Relaxed structures from a DFT study of SiH2Cl2 adsorbed on bare CoSi2(111), ending in a Si-Co-Si trilayer

They can include metastable forms and reference structures, such as a clean host or a free molecule. Learned potentials proposed many of the starting structures, and made any amorphous part.

A slab (Cl2Co27H2Si55), relaxed in r2SCAN+rVV10 with the first 27 atoms held:
86
Lattice="11.2586 0 0 -5.6293 9.7502 0 0 0 29" pbc="T T F"
Si 0 0 5
Si 3.753 0 5
Si 7.506 0 5
Si -1.876 3.25 5
Si 1.876 3.25 5
Si 5.629 3.25 5
Si -3.753 6.5 5
Si 0 6.5 5
Si 3.753 6.5 5
Co 0 2.167 5.766
Co 3.753 2.167 5.766
Co 7.506 2.167 5.766
Co -1.876 5.417 5.766
Co 1.876 5.417 5.766
Co 5.629 5.417 5.766
Co -3.753 8.667 5.766
Co 0 8.667 5.766
Co 3.753 8.667 5.766
Si 1.876 1.083 6.532
Si 5.629 1.083 6.532
Si 9.382 1.083 6.532
Si 0 4.333 6.532
Si 3.753 4.333 6.532
Si 7.506 4.333 6.532
Si -1.876 7.583 6.532
Si 1.876 7.583 6.532
Si 5.629 7.583 6.532
Si 0.005 2.164 8.042
Si 3.76 2.159 8.041
Si 7.51 2.162 8.04
Si -1.872 5.414 8.04
Si 1.879 5.413 8.043
Si 5.637 5.412 8.044
Si -3.743 8.664 8.042
Si 0.002 8.665 8.04
Si 3.756 8.665 8.044
Co 1.884 1.079 8.843
Co 5.635 1.078 8.845
Co 9.386 1.081 8.845
Co 0.003 4.331 8.845
Co 3.759 4.327 8.841
Co 7.512 4.329 8.844
Co -1.87 7.58 8.845
Co 1.877 7.582 8.842
Co 5.637 7.581 8.841
Si -1.872 3.247 9.639
Si 1.88 3.246 9.63
Si 5.636 3.245 9.636
Si -3.746 6.495 9.635
Si 0.004 6.497 9.64
Si 3.757 6.497 9.616
Si -5.624 9.748 9.629
Si -1.87 9.746 9.641
Si 1.881 9.748 9.64
Si 1.89 1.075 11.138
Si 5.641 1.075 11.141
Si 9.391 1.079 11.139
Si 0.008 4.327 11.139
Si 3.765 4.323 11.139
Si 7.518 4.326 11.139
Si -1.864 7.577 11.141
Si 1.883 7.579 11.136
Si 5.644 7.578 11.139
Co -1.868 3.245 11.937
Co 1.886 3.243 11.923
Co 5.639 3.244 11.931
Co -3.743 6.494 11.93
Co 0.009 6.494 11.939
Co 3.762 6.494 11.903
Co -5.619 9.745 11.922
Co -1.865 9.743 11.937
Co 1.886 9.744 11.938
Si 0.007 2.162 12.586
Si 3.759 2.163 12.591
Si 7.512 2.163 12.595
Si -1.871 5.412 12.594
Si 1.885 5.412 12.572
Si 5.633 5.414 12.579
Si -3.748 8.662 12.59
Si 0.008 8.662 12.599
Si 3.761 8.661 12.572
H 2.407 7.295 15.31
Cl 3.51 4.698 15.891
Cl 5.215 7.579 15.883
Si 3.398 6.709 16.233
H 3.055 6.916 17.65

A slab (Cl2Co27H2Si55), relaxed in r2SCAN+rVV10 with the first 27 atoms held:
86
Lattice="11.2586 0 0 -5.6293 9.7502 0 0 0 29" pbc="T T F"
Si 0 0 5
Si 3.753 0 5
Si 7.506 0 5
Si -1.876 3.25 5
Si 1.876 3.25 5
Si 5.629 3.25 5
Si -3.753 6.5 5
Si 0 6.5 5
Si 3.753 6.5 5
Co 0 2.167 5.766
Co 3.753 2.167 5.766
Co 7.506 2.167 5.766
Co -1.876 5.417 5.766
Co 1.876 5.417 5.766
Co 5.629 5.417 5.766
Co -3.753 8.667 5.766
Co 0 8.667 5.766
Co 3.753 8.667 5.766
Si 1.876 1.083 6.532
Si 5.629 1.083 6.532
Si 9.382 1.083 6.532
Si 0 4.333 6.532
Si 3.753 4.333 6.532
Si 7.506 4.333 6.532
Si -1.876 7.583 6.532
Si 1.876 7.583 6.532
Si 5.629 7.583 6.532
Si 0.003 2.166 8.043
Si 3.762 2.166 8.042
Si 7.509 2.164 8.039
Si -1.871 5.411 8.041
Si 1.882 5.413 8.04
Si 5.634 5.409 8.042
Si -3.746 8.662 8.045
Si 0.007 8.664 8.041
Si 3.755 8.664 8.043
Co 1.883 1.083 8.842
Co 5.637 1.081 8.844
Co 9.383 1.082 8.842
Co 0.005 4.331 8.846
Co 3.758 4.33 8.845
Co 7.511 4.327 8.844
Co -1.868 7.578 8.843
Co 1.88 7.579 8.846
Co 5.632 7.577 8.842
Si -1.871 3.248 9.639
Si 1.881 3.249 9.637
Si 5.634 3.247 9.64
Si -3.747 6.495 9.627
Si 0.006 6.496 9.642
Si 3.756 6.495 9.637
Si -5.626 9.748 9.617
Si -1.87 9.747 9.627
Si 1.88 9.746 9.639
Si 1.889 1.082 11.139
Si 5.643 1.078 11.139
Si 9.389 1.079 11.137
Si 0.01 4.328 11.141
Si 3.763 4.327 11.14
Si 7.516 4.324 11.139
Si -1.861 7.574 11.137
Si 1.886 7.576 11.141
Si 5.637 7.573 11.139
Co -1.868 3.244 11.936
Co 1.886 3.245 11.934
Co 5.638 3.244 11.938
Co -3.743 6.492 11.918
Co 0.009 6.494 11.941
Co 3.762 6.494 11.934
Co -5.622 9.745 11.904
Co -1.865 9.745 11.918
Co 1.886 9.745 11.936
Si 0.007 2.16 12.584
Si 3.758 2.161 12.59
Si 7.512 2.163 12.596
Si -1.872 5.413 12.592
Si 1.883 5.412 12.595
Si 5.636 5.414 12.59
Si -3.748 8.663 12.553
Si 0.005 8.664 12.592
Si 3.761 8.663 12.584
H -2.578 7.979 15.494
Cl 1.896 0.827 15.926
Cl 5.853 7.677 15.923
Si -3.622 8.58 16.345
H -3.352 8.423 17.784

A slab (Cl2Co27H2Si55), relaxed in r2SCAN+rVV10 with the first 27 atoms held:
86
Lattice="11.2586 0 0 -5.6293 9.7502 0 0 0 29" pbc="T T F"
Si 0 0 5
Si 3.753 0 5
Si 7.506 0 5
Si -1.876 3.25 5
Si 1.876 3.25 5
Si 5.629 3.25 5
Si -3.753 6.5 5
Si 0 6.5 5
Si 3.753 6.5 5
Co 0 2.167 5.766
Co 3.753 2.167 5.766
Co 7.506 2.167 5.766
Co -1.876 5.417 5.766
Co 1.876 5.417 5.766
Co 5.629 5.417 5.766
Co -3.753 8.667 5.766
Co 0 8.667 5.766
Co 3.753 8.667 5.766
Si 1.876 1.083 6.532
Si 5.629 1.083 6.532
Si 9.382 1.083 6.532
Si 0 4.333 6.532
Si 3.753 4.333 6.532
Si 7.506 4.333 6.532
Si -1.876 7.583 6.532
Si 1.876 7.583 6.532
Si 5.629 7.583 6.532
Si 0.004 2.163 8.045
Si 3.762 2.164 8.042
Si 7.508 2.164 8.041
Si -1.874 5.416 8.042
Si 1.884 5.416 8.042
Si 5.635 5.413 8.039
Si -3.747 8.659 8.042
Si 0.006 8.663 8.04
Si 3.757 8.66 8.041
Co 1.884 1.078 8.842
Co 5.635 1.079 8.846
Co 9.383 1.078 8.842
Co 0.004 4.333 8.842
Co 3.761 4.332 8.843
Co 7.508 4.332 8.843
Co -1.871 7.58 8.845
Co 1.881 7.581 8.846
Co 5.634 7.577 8.844
Si -1.874 3.247 9.623
Si 1.883 3.248 9.621
Si 5.634 3.246 9.639
Si -3.748 6.497 9.639
Si 0.005 6.499 9.639
Si 3.757 6.497 9.64
Si -5.625 9.745 9.623
Si -1.87 9.746 9.639
Si 1.879 9.746 9.642
Si 1.891 1.074 11.139
Si 5.64 1.076 11.141
Si 9.387 1.073 11.136
Si 0.01 4.332 11.139
Si 3.767 4.329 11.138
Si 7.513 4.328 11.138
Si -1.866 7.577 11.14
Si 1.887 7.577 11.141
Si 5.639 7.573 11.139
Co -1.87 3.245 11.913
Co 1.888 3.246 11.91
Co 5.638 3.244 11.937
Co -3.744 6.494 11.937
Co 0.009 6.494 11.936
Co 3.762 6.494 11.937
Co -5.621 9.742 11.914
Co -1.867 9.744 11.936
Co 1.885 9.744 11.941
Si 0.008 2.164 12.549
Si 3.756 2.163 12.588
Si 7.513 2.164 12.59
Si -1.87 5.411 12.587
Si 1.881 5.41 12.588
Si 5.635 5.413 12.596
Si -3.748 8.664 12.587
Si 0.005 8.662 12.596
Si 3.76 8.663 12.591
H 9.881 1.354 15.365
Cl 1.421 1.035 15.952
Cl -0.249 3.934 15.955
Si -0.387 1.924 16.297
H -0.742 1.718 17.711

A slab (Cl2Co27H2Si55), relaxed in r2SCAN+rVV10 with the first 27 atoms held:
86
Lattice="11.2586 0 0 -5.6293 9.7502 0 0 0 29" pbc="T T F"
Si 0 0 5
Si 3.753 0 5
Si 7.506 0 5
Si -1.876 3.25 5
Si 1.876 3.25 5
Si 5.629 3.25 5
Si -3.753 6.5 5
Si 0 6.5 5
Si 3.753 6.5 5
Co 0 2.167 5.766
Co 3.753 2.167 5.766
Co 7.506 2.167 5.766
Co -1.876 5.417 5.766
Co 1.876 5.417 5.766
Co 5.629 5.417 5.766
Co -3.753 8.667 5.766
Co 0 8.667 5.766
Co 3.753 8.667 5.766
Si 1.876 1.083 6.532
Si 5.629 1.083 6.532
Si 9.382 1.083 6.532
Si 0 4.333 6.532
Si 3.753 4.333 6.532
Si 7.506 4.333 6.532
Si -1.876 7.583 6.532
Si 1.876 7.583 6.532
Si 5.629 7.583 6.532
Si 0.004 2.159 8.041
Si 3.759 2.16 8.041
Si 7.511 2.163 8.04
Si -1.874 5.414 8.042
Si 1.882 5.413 8.045
Si 5.638 5.414 8.042
Si -3.748 8.664 8.039
Si 0.002 8.666 8.041
Si 3.76 8.666 8.041
Co 1.881 1.077 8.843
Co 5.635 1.08 8.846
Co 9.387 1.08 8.846
Co 0.002 4.328 8.842
Co 3.761 4.328 8.842
Co 7.511 4.329 8.845
Co -1.875 7.582 8.843
Co 1.881 7.583 8.841
Co 5.637 7.582 8.843
Si -1.874 3.245 9.639
Si 1.881 3.245 9.624
Si 5.636 3.246 9.639
Si -3.748 6.496 9.638
Si 0.002 6.498 9.62
Si 3.759 6.498 9.621
Si -5.625 9.748 9.64
Si -1.871 9.748 9.639
Si 1.881 9.749 9.64
Si 1.886 1.073 11.138
Si 5.64 1.077 11.142
Si 9.392 1.077 11.141
Si 0.006 4.324 11.138
Si 3.767 4.324 11.139
Si 7.516 4.326 11.14
Si -1.869 7.58 11.138
Si 1.887 7.583 11.136
Si 5.643 7.58 11.138
Co -1.868 3.244 11.937
Co 1.885 3.24 11.915
Co 5.638 3.244 11.937
Co -3.744 6.495 11.935
Co 0.008 6.496 11.909
Co 3.763 6.497 11.91
Co -5.62 9.745 11.937
Co -1.868 9.745 11.936
Co 1.885 9.745 11.938
Si 0.007 2.164 12.591
Si 3.758 2.164 12.59
Si 7.512 2.164 12.595
Si -1.869 5.413 12.584
Si 1.883 5.409 12.55
Si 5.634 5.414 12.586
Si -3.747 8.663 12.595
Si 0.006 8.662 12.589
Si 3.759 8.661 12.59
H 1.874 7.254 15.243
Cl 3.47 4.982 16.002
Cl 0.129 5.102 16.032
Si 1.843 6.191 16.265
H 1.876 6.719 17.64

A slab (Cl2Co27H2Si55), relaxed in r2SCAN+rVV10 with the first 27 atoms held:
86
Lattice="11.2586 0 0 -5.6293 9.7502 0 0 0 29" pbc="T T F"
Si 0 0 5
Si 3.753 0 5
Si 7.506 0 5
Si -1.876 3.25 5
Si 1.876 3.25 5
Si 5.629 3.25 5
Si -3.753 6.5 5
Si 0 6.5 5
Si 3.753 6.5 5
Co 0 2.167 5.766
Co 3.753 2.167 5.766
Co 7.506 2.167 5.766
Co -1.876 5.417 5.766
Co 1.876 5.417 5.766
Co 5.629 5.417 5.766
Co -3.753 8.667 5.766
Co 0 8.667 5.766
Co 3.753 8.667 5.766
Si 1.876 1.083 6.532
Si 5.629 1.083 6.532
Si 9.382 1.083 6.532
Si 0 4.333 6.532
Si 3.753 4.333 6.532
Si 7.506 4.333 6.532
Si -1.876 7.583 6.532
Si 1.876 7.583 6.532
Si 5.629 7.583 6.532
Si 0.008 2.167 8.038
Si 3.763 2.18 8.039
Si 7.495 2.174 8.031
Si -1.87 5.417 8.043
Si 1.885 5.415 8.033
Si 5.604 5.398 8.037
Si 3.754 8.65 8.036
Si -3.755 8.668 8.046
Si 0.018 8.664 8.042
Co 5.638 1.084 8.84
Co 9.38 1.083 8.819
Co 7.493 4.338 8.822
Co -1.869 7.59 8.834
Co 5.62 7.556 8.847
Co 1.886 1.099 8.862
Co 0.021 4.324 8.851
Co 3.735 4.336 8.887
Co 1.9 7.569 8.867
Si 5.624 9.742 9.533
Si 3.766 0.002 9.634
Si 5.625 3.249 9.642
Si 9.376 3.251 9.559
Si -3.743 6.497 9.621
Si 0.007 6.5 9.604
Si 1.871 9.741 9.624
Si 1.877 3.25 9.694
Si 3.761 6.489 9.704
Si 5.651 1.08 11.124
Si 9.344 1.072 11.091
Si -0.025 4.311 11.133
Si 7.504 4.333 11.101
Si 5.636 7.544 11.134
Si -1.855 7.588 11.123
Si 1.907 1.106 11.157
Si 3.729 4.333 11.182
Si 1.892 7.571 11.152
Co 9.356 3.234 11.835
Co -5.612 9.735 11.789
Co 3.764 0.011 11.938
Co 5.617 3.256 11.943
Co -3.732 6.506 11.923
Co 0.011 6.481 11.895
Co 1.879 9.736 11.939
Co 1.859 3.252 12.131
Co 3.799 6.508 12.077
Si -0.09 2.112 12.492
Si -1.875 5.401 12.545
Si -3.731 8.668 12.529
Si 3.783 8.748 12.488
Si 3.804 2.147 12.589
Si 7.491 2.168 12.576
Si 1.817 5.421 12.586
Si 5.741 5.379 12.57
Si -0.011 8.66 12.583
H -0.056 1.952 14.103
Si 1.447 2.834 14.248
Cl 3.007 6.14 14.267
H 2.019 1.732 15.061
Cl 0.669 4.134 15.647

A slab (Cl2Co27H2Si55), relaxed in rev-vdW-DF2 with the first 27 atoms held:
86
Lattice="11.3464 0 0 -5.6732 9.8263 0 0 0 29.2262" pbc="T T F"
Si 0 0 5.039
Si 3.782 0 5.039
Si 7.564 0 5.039
Si -1.891 3.275 5.039
Si 1.891 3.275 5.039
Si 5.673 3.275 5.039
Si -3.782 6.551 5.039
Si 0 6.551 5.039
Si 3.782 6.551 5.039
Co 0 2.184 5.811
Co 3.782 2.184 5.811
Co 7.565 2.184 5.811
Co -1.891 5.459 5.811
Co 1.891 5.459 5.811
Co 5.673 5.459 5.811
Co -3.782 8.735 5.811
Co 0 8.735 5.811
Co 3.782 8.735 5.811
Si 1.891 1.091 6.583
Si 5.673 1.091 6.583
Si 9.455 1.091 6.583
Si 0 4.367 6.583
Si 3.782 4.367 6.583
Si 7.564 4.367 6.583
Si -1.891 7.642 6.583
Si 1.891 7.642 6.583
Si 5.673 7.642 6.583
Si 0.004 2.181 8.103
Si 3.788 2.177 8.102
Si 7.567 2.181 8.102
Si -1.888 5.457 8.102
Si 1.893 5.456 8.105
Si 5.68 5.455 8.104
Si -3.774 8.732 8.102
Si 0.001 8.734 8.101
Si 3.785 8.733 8.105
Co 1.898 1.088 8.915
Co 5.678 1.089 8.919
Co 9.458 1.091 8.917
Co 0.002 4.365 8.917
Co 3.787 4.361 8.913
Co 7.57 4.364 8.918
Co -1.886 7.64 8.919
Co 1.89 7.643 8.914
Co 5.681 7.641 8.913
Si -1.888 3.273 9.73
Si 1.894 3.272 9.72
Si 5.679 3.272 9.728
Si -3.776 6.547 9.728
Si 0.003 6.548 9.73
Si 3.786 6.549 9.707
Si -5.669 9.825 9.719
Si -1.885 9.823 9.731
Si 1.895 9.825 9.73
Si 1.904 1.084 11.231
Si 5.683 1.086 11.235
Si 9.463 1.089 11.232
Si 0.006 4.361 11.232
Si 3.793 4.358 11.231
Si 7.574 4.361 11.233
Si -1.881 7.637 11.235
Si 1.896 7.64 11.229
Si 5.686 7.638 11.231
Co -1.885 3.271 12.044
Co 1.898 3.268 12.029
Co 5.681 3.271 12.041
Co -3.774 6.546 12.041
Co 0.008 6.546 12.046
Co 3.789 6.546 12.01
Co -5.664 9.823 12.029
Co -1.882 9.82 12.045
Co 1.899 9.822 12.046
Si 0.005 2.18 12.726
Si 3.786 2.182 12.731
Si 7.569 2.181 12.735
Si -1.887 5.455 12.735
Si 1.899 5.454 12.71
Si 5.674 5.458 12.724
Si -3.779 8.732 12.731
Si 0.006 8.73 12.738
Si 3.79 8.73 12.71
H 2.319 7.406 15.367
Cl 3.42 4.814 16.044
Cl 5.119 7.724 16.041
Si 3.282 6.846 16.347
H 2.887 7.077 17.756

A slab (Cl2Co27H2Si55), relaxed in vdW-DF2 with the first 27 atoms held:
86
Lattice="11.6053 0 0 -5.8027 10.0505 0 0 0 29.8932" pbc="T T F"
Si 0 0 5.154
Si 3.869 0 5.154
Si 7.737 0 5.154
Si -1.934 3.35 5.154
Si 1.934 3.35 5.154
Si 5.802 3.35 5.154
Si -3.869 6.7 5.154
Si 0 6.7 5.154
Si 3.869 6.7 5.154
Co 0 2.234 5.944
Co 3.869 2.234 5.944
Co 7.737 2.234 5.944
Co -1.934 5.584 5.944
Co 1.934 5.584 5.944
Co 5.802 5.584 5.944
Co -3.869 8.934 5.944
Co 0 8.934 5.944
Co 3.869 8.934 5.944
Si 1.934 1.116 6.733
Si 5.802 1.116 6.733
Si 9.671 1.116 6.733
Si 0 4.466 6.733
Si 3.869 4.466 6.733
Si 7.737 4.466 6.733
Si -1.934 7.817 6.733
Si 1.934 7.817 6.733
Si 5.802 7.817 6.733
Si 0.006 2.23 8.282
Si 3.875 2.227 8.281
Si 7.741 2.229 8.28
Si -1.929 5.581 8.28
Si 1.938 5.58 8.283
Si 5.809 5.579 8.283
Si -3.86 8.93 8.281
Si 0.003 8.931 8.279
Si 3.873 8.931 8.283
Co 1.941 1.112 9.125
Co 5.808 1.112 9.126
Co 9.675 1.114 9.126
Co 0.004 4.464 9.126
Co 3.873 4.461 9.122
Co 7.743 4.463 9.125
Co -1.928 7.814 9.126
Co 1.936 7.816 9.123
Co 5.81 7.815 9.122
Si -1.929 3.347 9.971
Si 1.938 3.346 9.964
Si 5.808 3.346 9.966
Si -3.862 6.697 9.966
Si 0.005 6.697 9.972
Si 3.873 6.697 9.953
Si -5.797 10.048 9.965
Si -1.929 10.047 9.972
Si 1.939 10.047 9.972
Si 1.948 1.108 11.501
Si 5.814 1.108 11.502
Si 9.682 1.111 11.502
Si 0.01 4.46 11.502
Si 3.88 4.457 11.5
Si 7.749 4.459 11.501
Si -1.922 7.811 11.502
Si 1.943 7.811 11.498
Si 5.816 7.811 11.5
Co -1.925 3.344 12.329
Co 1.944 3.342 12.319
Co 5.813 3.342 12.322
Co -3.857 6.694 12.322
Co 0.009 6.695 12.33
Co 3.878 6.694 12.303
Co -5.791 10.045 12.319
Co -1.923 10.043 12.33
Co 1.943 10.044 12.33
Si 1.94 5.578 13.042
Si 5.807 5.58 13.044
Si 3.875 8.93 13.043
Si 0.005 2.23 13.055
Si 3.873 2.232 13.057
Si 7.743 2.231 13.058
Si -1.93 5.579 13.058
Si -3.865 8.93 13.058
Si 0.006 8.93 13.062
H 2.654 7.402 16.045
Cl 3.77 4.764 16.506
Cl 5.504 7.696 16.506
Si 3.674 6.8 16.916
H 3.39 6.968 18.348

A slab (Cl2Co27H2Si55), relaxed in rev-vdW-DF2 with the first 27 atoms held:
86
Lattice="11.3464 0 0 -5.6732 9.8263 0 0 0 29.2262" pbc="T T F"
Si 0 0 5.039
Si 3.782 0 5.039
Si 7.564 0 5.039
Si -1.891 3.275 5.039
Si 1.891 3.275 5.039
Si 5.673 3.275 5.039
Si -3.782 6.551 5.039
Si 0 6.551 5.039
Si 3.782 6.551 5.039
Co 0 2.184 5.811
Co 3.782 2.184 5.811
Co 7.565 2.184 5.811
Co -1.891 5.459 5.811
Co 1.891 5.459 5.811
Co 5.673 5.459 5.811
Co -3.782 8.735 5.811
Co 0 8.735 5.811
Co 3.782 8.735 5.811
Si 1.891 1.091 6.583
Si 5.673 1.091 6.583
Si 9.455 1.091 6.583
Si 0 4.367 6.583
Si 3.782 4.367 6.583
Si 7.564 4.367 6.583
Si -1.891 7.642 6.583
Si 1.891 7.642 6.583
Si 5.673 7.642 6.583
Si 0.007 2.183 8.102
Si 3.793 2.197 8.101
Si 7.551 2.193 8.093
Si 5.644 5.438 8.097
Si -1.885 5.461 8.106
Si 1.9 5.457 8.095
Si -3.783 8.736 8.109
Si 0.019 8.731 8.104
Si 3.784 8.713 8.097
Co 1.902 1.108 8.937
Co 5.682 1.093 8.913
Co 9.45 1.089 8.887
Co 0.021 4.358 8.921
Co 7.549 4.375 8.893
Co 1.916 7.627 8.94
Co 5.667 7.61 8.917
Co -1.884 7.651 8.907
Co 3.762 4.368 8.964
Si 9.448 3.277 9.637
Si 5.668 9.815 9.611
Si 3.797 0.001 9.723
Si 5.67 3.275 9.729
Si -3.77 6.548 9.711
Si 0.007 6.551 9.694
Si 1.884 9.815 9.709
Si 1.89 3.276 9.784
Si 3.792 6.539 9.792
Si 5.698 1.088 11.217
Si 9.412 1.076 11.176
Si -0.028 4.345 11.22
Si 7.565 4.369 11.192
Si -1.865 7.648 11.215
Si 1.91 7.631 11.246
Si 5.683 7.604 11.224
Si 1.924 1.122 11.254
Si 3.756 4.369 11.281
Co 9.429 3.256 11.931
Co -5.654 9.812 11.882
Co 3.796 0.012 12.046
Co 5.662 3.283 12.047
Co 0.013 6.532 12.002
Co -3.755 6.559 12.031
Co 1.891 9.81 12.045
Co 1.87 3.283 12.247
Co 3.836 6.561 12.176
Si -0.096 2.124 12.607
Si 3.815 8.821 12.623
Si 3.836 2.164 12.72
Si 7.552 2.183 12.709
Si -1.884 5.441 12.683
Si 5.791 5.424 12.703
Si 1.829 5.469 12.71
Si -3.761 8.738 12.662
Si -0.011 8.724 12.724
H -0.048 1.97 14.236
Si 1.446 2.883 14.38
Cl 3.058 6.193 14.397
H 2.037 1.802 15.227
Cl 0.623 4.207 15.759

A slab (Cl2Co27H2Si55), relaxed in vdW-DF2 with the first 27 atoms held:
86
Lattice="11.6053 0 0 -5.8027 10.0505 0 0 0 29.8932" pbc="T T F"
Si 0 0 5.154
Si 3.869 0 5.154
Si 7.737 0 5.154
Si -1.934 3.35 5.154
Si 1.934 3.35 5.154
Si 5.802 3.35 5.154
Si -3.869 6.7 5.154
Si 0 6.7 5.154
Si 3.869 6.7 5.154
Co 0 2.234 5.944
Co 3.869 2.234 5.944
Co 7.737 2.234 5.944
Co -1.934 5.584 5.944
Co 1.934 5.584 5.944
Co 5.802 5.584 5.944
Co -3.869 8.934 5.944
Co 0 8.934 5.944
Co 3.869 8.934 5.944
Si 1.934 1.116 6.733
Si 5.802 1.116 6.733
Si 9.671 1.116 6.733
Si 0 4.466 6.733
Si 3.869 4.466 6.733
Si 7.737 4.466 6.733
Si -1.934 7.817 6.733
Si 1.934 7.817 6.733
Si 5.802 7.817 6.733
Si 0.006 2.23 8.283
Si 3.886 2.244 8.277
Si 7.725 2.25 8.272
Si -1.922 5.585 8.289
Si 1.942 5.582 8.272
Si 5.765 5.554 8.279
Si -3.861 8.941 8.292
Si 0.025 8.93 8.283
Si 3.877 8.907 8.279
Co 5.819 1.118 9.12
Co 9.662 1.113 9.088
Co 0.026 4.454 9.13
Co 7.722 4.481 9.098
Co -1.918 7.826 9.115
Co 1.964 7.801 9.149
Co 5.808 7.779 9.118
Co 1.95 1.14 9.158
Co 3.839 4.459 9.184
Si 5.793 10.036 9.811
Si 9.662 3.351 9.855
Si -3.847 6.699 9.947
Si 0.013 6.7 9.933
Si 1.927 10.037 9.942
Si 3.892 -0.001 9.96
Si 5.804 3.35 9.962
Si 3.887 6.688 10.021
Si 1.929 3.352 10.057
Si 9.62 1.084 11.435
Si 5.84 1.113 11.482
Si 1.983 1.162 11.538
Si -0.031 4.44 11.486
Si 7.738 4.473 11.458
Si -1.893 7.825 11.484
Si 1.965 7.801 11.513
Si 5.826 7.777 11.485
Si 3.826 4.461 11.564
Co -5.772 10.041 12.127
Co 9.642 3.319 12.193
Co 3.893 0.019 12.332
Co 5.789 3.36 12.328
Co -3.827 6.711 12.314
Co 0.025 6.673 12.291
Co 1.935 10.026 12.327
Co 3.937 6.711 12.422
Co 1.9 3.36 12.607
Si -0.106 2.165 12.901
Si 3.915 9.031 12.928
Si 3.927 2.217 13.039
Si 7.721 2.231 13.02
Si 5.944 5.55 13.015
Si -1.92 5.562 13
Si 1.886 5.604 13.037
Si -3.835 8.937 12.969
Si -0.013 8.918 13.051
H -0.088 2.009 14.53
Si 1.405 2.901 14.765
Cl 3.065 6.331 14.808
H 1.97 1.799 15.583
Cl 0.573 4.211 16.188
